Relaxed crystal structures

TiMo2 (Cmmm), relaxed in r2SCAN:
{"group": "Cmmm", "cell": {"a": 4.459, "b": 13.408, "c": 3.139}, "sites": [["Mo", "2a", 0, 0, 0], ["Ti", "4i", 0, 0.3314, 0], ["Mo", "4j", 0, 0.1624, 0.5], ["Mo", "2c", 0.5, 0, 0.5]]}

Ti2NbTc3 (Cmmm), relaxed in r2SCAN:
{"group": "Cmmm", "cell": {"a": 4.416, "b": 13.223, "c": 3.124}, "sites": [["Nb", "2a", 0, 0, 0], ["Ti", "4i", 0, 0.3312, 0], ["Tc", "4j", 0, 0.1669, 0.5], ["Tc", "2c", 0.5, 0, 0.5]]}

TiTc2 (Cmmm), relaxed in r2SCAN:
{"group": "Cmmm", "cell": {"a": 4.355, "b": 13.112, "c": 3.069}, "sites": [["Tc", "2a", 0, 0, 0], ["Ti", "4i", 0, 0.3333, 0], ["Tc", "4j", 0, 0.164, 0.5], ["Tc", "2c", 0.5, 0, 0.5]]}

TiMoTc (Cmmm), relaxed in r2SCAN:
{"group": "Cmmm", "cell": {"a": 4.364, "b": 13.35, "c": 3.105}, "sites": [["Mo", "2a", 0, 0, 0], ["Ti", "4i", 0, 0.3298, 0], ["Tc", "4j", 0, 0.1649, 0.5], ["Mo", "2c", 0.5, 0, 0.5]]}

ZrTi2Ru3 (Cmmm), relaxed in r2SCAN:
{"group": "Cmmm", "cell": {"a": 4.438, "b": 13.272, "c": 3.138}, "sites": [["Zr", "2a", 0, 0, 0], ["Ti", "4i", 0, 0.3302, 0], ["Ru", "4j", 0, 0.1718, 0.5], ["Ru", "2c", 0.5, 0, 0.5]]}

Ru3Al2Si (Cmmm), relaxed in r2SCAN:
{"group": "Cmmm", "cell": {"a": 4.184, "b": 12.513, "c": 2.952}, "sites": [["Si", "2a", 0, 0, 0], ["Al", "4i", 0, 0.3301, 0], ["Ru", "4j", 0, 0.1599, 0.5], ["Ru", "2c", 0.5, 0, 0.5]]}

TiV2Tc3 (Cmmm), relaxed in r2SCAN:
{"group": "Cmmm", "cell": {"a": 4.297, "b": 12.867, "c": 3.03}, "sites": [["Ti", "2a", 0, 0, 0], ["V", "4i", 0, 0.3328, 0], ["Tc", "4j", 0, 0.1705, 0.5], ["Tc", "2c", 0.5, 0, 0.5]]}

Ti3TcRu2 (Cmmm), relaxed in r2SCAN:
{"group": "Cmmm", "cell": {"a": 4.352, "b": 13.043, "c": 3.069}, "sites": [["Ti", "2a", 0, 0, 0], ["Ti", "4i", 0, 0.3343, 0], ["Ru", "4j", 0, 0.1677, 0.5], ["Tc", "2c", 0.5, 0, 0.5]]}

ScTi2Ru3 (Cmmm), relaxed in r2SCAN:
{"group": "Cmmm", "cell": {"a": 4.412, "b": 13.157, "c": 3.1}, "sites": [["Sc", "2a", 0, 0, 0], ["Ti", "4i", 0, 0.3328, 0], ["Ru", "4j", 0, 0.1727, 0.5], ["Ru", "2c", 0.5, 0, 0.5]]}

TiV2Tc2Ru (Cmmm), relaxed in r2SCAN:
{"group": "Cmmm", "cell": {"a": 4.27, "b": 12.873, "c": 3.025}, "sites": [["Ti", "2a", 0, 0, 0], ["V", "4i", 0, 0.331, 0], ["Tc", "4j", 0, 0.1692, 0.5], ["Ru", "2c", 0.5, 0, 0.5]]}

Ti2CrTc3 (Cmmm), relaxed in r2SCAN:
{"group": "Cmmm", "cell": {"a": 4.317, "b": 12.922, "c": 3.04}, "sites": [["Cr", "2a", 0, 0, 0], ["Ti", "4i", 0, 0.3344, 0], ["Tc", "4j", 0, 0.1604, 0.5], ["Tc", "2c", 0.5, 0, 0.5]]}

TiV2Tc3 (P4/mmm), relaxed in r2SCAN:
{"group": "P4/mmm", "cell": {"a": 3.03, "c": 9.13}, "sites": [["Ti", "1a", 0, 0, 0], ["V", "2g", 0, 0, 0.3344], ["Tc", "1d", 0.5, 0.5, 0.5], ["Tc", "2h", 0.5, 0.5, 0.1745]]}

TiV2Tc3 (P-3m1), relaxed in r2SCAN:
{"group": "P-3m1", "cell": {"a": 4.289, "c": 5.256}, "sites": [["Ti", "1a", 0, 0, 0], ["V", "2d", "1/3", "2/3", 0.3332], ["Tc", "1b", 0, 0, 0.5], ["Tc", "2d", "1/3", "2/3", 0.8283]]}
